Relaxed structures from a DFT study of C on O's site next to a vacancy of O in Al2O3 (R-3c)

They can include metastable forms, forms that only their symmetry keeps from distorting, and reference structures, such as a clean host or a free molecule. Many lattices were held, and may come from another functional. Learned potentials proposed many of the starting structures, and made any amorphous part.

A supercell with the defect (32 Al, 1 C and 46 O atoms), relaxed in r2SCAN:
79
Lattice="4.7596 8.2438 0 9.5191 0 0 4.7596 -2.7479 -8.6642" pbc="T T T"
Al 9.539 -0.012 -8.44
Al 14.26 0.001 -8.446
Al 11.922 4.148 -8.438
Al 16.658 4.122 -8.406
O 7.913 -0.095 -7.7
O 14.949 1.519 -7.651
O 5.688 -1.36 -7.631
O 10.456 -1.375 -7.583
O 12.62 -0.105 -7.57
O 12.797 2.763 -7.581
O 15.002 4.016 -7.596
O 10.256 4.069 -7.632
O 12.646 5.616 -7.577
O 17.397 5.613 -7.574
O 10.223 1.505 -7.546
O 8.082 2.719 -7.522
Al 7.037 1.326 -6.844
Al 11.904 1.378 -6.732
Al 14.306 5.487 -6.74
Al 9.542 5.575 -6.749
Al 9.615 2.921 -6.392
Al 7.208 -1.381 -6.235
Al 11.9 -1.363 -6.245
Al 14.287 2.752 -6.247
O 8.877 -1.56 -5.411
O 4.055 -1.474 -5.421
O 11.111 0.112 -5.407
C 6.698 0.195 -5.388
O 13.334 1.378 -5.416
O 11.133 2.635 -5.43
O 6.396 2.751 -5.427
O 8.81 4.224 -5.427
O 13.547 4.218 -5.407
O 10.977 5.459 -5.44
O 15.771 5.499 -5.41
Al 4.883 0.028 -4.62
Al 7.159 4.131 -4.593
Al 11.893 4.117 -4.574
Al 9.499 -0.145 -4.456
Al 11.9 1.343 -4.097
Al 14.291 5.439 -4.093
Al 9.535 5.515 -4.097
Al 7.031 1.376 -3.979
O 3.29 -0.013 -3.257
O 10.207 1.257 -3.309
O 7.888 2.833 -3.291
O 12.602 2.857 -3.261
O 10.435 4.127 -3.258
O 7.875 5.371 -3.26
O 5.434 1.293 -3.165
O 5.69 4.109 -3.226
O 12.627 5.382 -3.249
O 15.01 6.933 -3.212
O 10.237 6.974 -3.211
O 8.116 0 -3.127
Al 9.52 2.746 -2.422
Al 4.72 2.762 -2.389
Al 7.154 6.865 -2.416
Al 11.892 6.865 -2.396
Al 4.746 0.004 -1.935
Al 9.511 -0.006 -1.858
Al 7.133 4.124 -1.936
Al 11.882 4.126 -1.941
O 1.661 -0.1 -1.094
O 6.409 -0.117 -1.07
O 4.029 1.483 -1.092
O 8.784 1.498 -1.071
O 10.963 2.748 -1.119
O 6.224 2.762 -1.062
O 4.033 4.02 -1.11
O 8.776 4.01 -1.11
O 6.418 5.606 -1.081
O 11.178 5.602 -1.071
O 8.589 6.871 -1.085
O 13.352 6.851 -1.038
Al 4.767 5.479 -0.29
Al 9.504 5.5 -0.255
Al 2.391 1.4 -0.241
Al 7.132 1.368 -0.229

A supercell with the defect (32 Al, 1 C and 46 O atoms), relaxed in HSE06:
79
Lattice="4.7596 8.2438 0 9.5191 0 0 4.7596 -2.7479 -8.6642" pbc="T T T"
Al 9.54 -0.012 -8.44
Al 14.258 0.001 -8.445
Al 11.923 4.149 -8.437
Al 16.658 4.122 -8.405
O 7.914 -0.095 -7.703
O 14.946 1.519 -7.652
O 5.688 -1.357 -7.63
O 10.456 -1.375 -7.583
O 12.619 -0.105 -7.569
O 12.798 2.765 -7.581
O 15.002 4.016 -7.596
O 10.256 4.072 -7.634
O 12.645 5.618 -7.574
O 17.396 5.613 -7.575
O 10.223 1.507 -7.548
O 8.083 2.719 -7.521
Al 7.036 1.326 -6.849
Al 9.542 5.579 -6.75
Al 11.903 1.38 -6.734
Al 14.307 5.486 -6.74
Al 9.618 2.927 -6.396
Al 7.209 -1.38 -6.23
Al 11.899 -1.362 -6.244
Al 14.287 2.753 -6.244
O 8.88 -1.561 -5.408
O 4.055 -1.474 -5.422
O 11.108 0.112 -5.407
C 6.707 0.2 -5.387
O 13.332 1.378 -5.417
O 11.131 2.635 -5.432
O 6.394 2.753 -5.425
O 8.81 4.223 -5.427
O 13.546 4.218 -5.407
O 10.976 5.459 -5.438
O 15.771 5.5 -5.41
Al 4.887 0.028 -4.629
Al 7.159 4.131 -4.596
Al 11.891 4.116 -4.575
Al 9.504 -0.153 -4.449
Al 11.9 1.341 -4.096
Al 14.291 5.435 -4.091
Al 9.535 5.515 -4.096
Al 7.031 1.377 -3.973
O 3.29 -0.014 -3.258
O 10.206 1.256 -3.311
O 7.888 2.832 -3.288
O 12.6 2.857 -3.262
O 10.434 4.127 -3.257
O 7.876 5.37 -3.26
O 5.433 1.294 -3.165
O 5.689 4.108 -3.224
O 12.626 5.38 -3.249
O 15.012 6.93 -3.21
O 10.238 6.975 -3.214
O 8.121 -0.004 -3.125
Al 9.521 2.746 -2.423
Al 4.719 2.761 -2.39
Al 7.156 6.864 -2.417
Al 11.892 6.864 -2.398
Al 4.746 0.004 -1.937
Al 9.511 -0.007 -1.852
Al 7.133 4.123 -1.934
Al 11.881 4.126 -1.94
O 1.661 -0.099 -1.093
O 6.41 -0.117 -1.072
O 4.029 1.482 -1.093
O 8.783 1.498 -1.07
O 10.962 2.749 -1.119
O 6.223 2.762 -1.062
O 4.032 4.019 -1.111
O 8.775 4.009 -1.11
O 6.419 5.606 -1.081
O 11.178 5.602 -1.071
O 8.589 6.871 -1.086
O 13.352 6.849 -1.037
Al 4.768 5.477 -0.293
Al 9.504 5.5 -0.256
Al 2.391 1.401 -0.241
Al 7.131 1.367 -0.23

A supercell with the defect (32 Al, 1 C and 46 O atoms), relaxed in PBEsol:
79
Lattice="4.7596 8.2438 0 9.5191 0 0 4.7596 -2.7479 -8.6642" pbc="T T T"
Al 9.541 -0.013 -8.439
Al 14.262 -0.001 -8.44
Al 11.92 4.145 -8.436
Al 16.658 4.121 -8.405
O 7.912 -0.098 -7.698
O 5.691 -1.362 -7.627
O 10.457 -1.376 -7.583
O 12.62 -0.108 -7.57
O 14.949 1.518 -7.647
O 12.799 2.762 -7.58
O 15.002 4.011 -7.594
O 10.251 4.062 -7.632
O 12.645 5.614 -7.579
O 17.395 5.612 -7.574
O 10.222 1.502 -7.547
O 8.083 2.719 -7.526
Al 7.044 1.326 -6.843
Al 9.54 5.567 -6.751
Al 11.904 1.377 -6.735
Al 14.306 5.484 -6.742
Al 9.608 2.906 -6.38
Al 7.203 -1.387 -6.24
Al 11.899 -1.361 -6.242
Al 14.29 2.747 -6.244
O 8.874 -1.562 -5.415
O 4.057 -1.475 -5.421
O 11.107 0.115 -5.41
C 6.703 0.19 -5.385
O 13.335 1.374 -5.416
O 11.136 2.631 -5.427
O 6.407 2.743 -5.424
O 8.808 4.225 -5.425
O 13.55 4.217 -5.408
O 10.975 5.454 -5.441
O 15.769 5.501 -5.409
Al 4.884 0.027 -4.618
Al 7.158 4.135 -4.59
Al 11.895 4.116 -4.575
Al 9.48 -0.129 -4.472
Al 11.897 1.343 -4.096
Al 14.292 5.445 -4.09
Al 9.536 5.515 -4.095
Al 7.032 1.388 -3.98
O 3.294 -0.014 -3.261
O 10.204 1.26 -3.309
O 7.888 2.842 -3.285
O 12.601 2.859 -3.26
O 10.436 4.128 -3.256
O 7.875 5.373 -3.259
O 12.626 5.382 -3.251
O 5.431 1.293 -3.167
O 5.691 4.111 -3.227
O 15.003 6.942 -3.214
O 10.235 6.975 -3.211
O 8.11 0.01 -3.129
Al 9.521 2.748 -2.42
Al 4.72 2.764 -2.391
Al 7.151 6.867 -2.42
Al 11.892 6.868 -2.401
Al 4.746 0.003 -1.932
Al 9.513 -0.005 -1.862
Al 7.135 4.124 -1.932
Al 11.882 4.127 -1.938
O 1.663 -0.101 -1.096
O 6.408 -0.119 -1.07
O 4.03 1.484 -1.093
O 8.785 1.5 -1.071
O 10.962 2.748 -1.116
O 6.224 2.762 -1.063
O 4.032 4.019 -1.109
O 8.778 4.009 -1.107
O 6.418 5.608 -1.081
O 11.179 5.603 -1.07
O 8.588 6.871 -1.086
O 13.349 6.852 -1.042
Al 4.766 5.481 -0.288
Al 9.503 5.501 -0.257
Al 2.392 1.398 -0.245
Al 7.133 1.366 -0.232

A supercell with the defect (32 Al, 1 C and 46 O atoms), relaxed in RPBE:
79
Lattice="4.7596 8.2438 0 9.5191 0 0 4.7596 -2.7479 -8.6642" pbc="T T T"
Al 9.541 -0.014 -8.439
Al 14.262 -0.001 -8.439
Al 11.919 4.144 -8.436
Al 16.658 4.12 -8.404
O 7.916 -0.095 -7.694
O 5.688 -1.36 -7.622
O 10.453 -1.378 -7.584
O 12.622 -0.105 -7.569
O 14.952 1.512 -7.643
O 12.795 2.76 -7.58
O 15.005 4.013 -7.593
O 10.253 4.063 -7.629
O 12.646 5.61 -7.58
O 17.398 5.607 -7.572
O 10.22 1.496 -7.542
O 8.078 2.716 -7.521
Al 7.046 1.324 -6.837
Al 11.903 1.377 -6.734
Al 14.305 5.484 -6.742
Al 9.54 5.565 -6.749
Al 9.604 2.901 -6.376
Al 7.202 -1.385 -6.24
Al 11.899 -1.36 -6.241
Al 14.291 2.746 -6.243
O 8.871 -1.557 -5.418
O 4.056 -1.469 -5.421
O 11.1 0.114 -5.412
C 6.711 0.189 -5.384
O 13.341 1.372 -5.416
O 11.132 2.633 -5.425
O 6.408 2.742 -5.424
O 8.807 4.219 -5.422
O 13.549 4.214 -5.408
O 10.979 5.457 -5.44
O 15.773 5.502 -5.409
Al 4.894 0.028 -4.623
Al 7.158 4.135 -4.59
Al 11.895 4.116 -4.575
Al 9.467 -0.119 -4.48
Al 11.896 1.341 -4.096
Al 14.292 5.449 -4.091
Al 9.536 5.516 -4.095
Al 7.036 1.389 -3.986
O 3.289 -0.014 -3.261
O 10.2 1.267 -3.316
O 7.892 2.838 -3.288
O 12.602 2.854 -3.261
O 10.433 4.13 -3.255
O 7.876 5.377 -3.259
O 12.628 5.387 -3.251
O 5.435 1.297 -3.171
O 5.687 4.112 -3.227
O 15.003 6.944 -3.217
O 10.239 6.973 -3.214
O 8.104 0.011 -3.129
Al 9.521 2.749 -2.421
Al 4.72 2.764 -2.392
Al 7.149 6.869 -2.421
Al 11.892 6.868 -2.4
Al 4.746 0.003 -1.935
Al 9.512 -0.005 -1.865
Al 7.135 4.125 -1.932
Al 11.882 4.127 -1.938
O 1.659 -0.096 -1.097
O 6.405 -0.116 -1.07
O 4.029 1.48 -1.094
O 8.784 1.496 -1.07
O 10.967 2.747 -1.116
O 6.228 2.762 -1.064
O 4.03 4.022 -1.108
O 8.776 4.012 -1.107
O 6.415 5.604 -1.08
O 11.177 5.599 -1.068
O 8.592 6.871 -1.086
O 13.353 6.852 -1.041
Al 4.766 5.48 -0.286
Al 9.504 5.5 -0.255
Al 2.392 1.398 -0.244
Al 7.133 1.365 -0.232
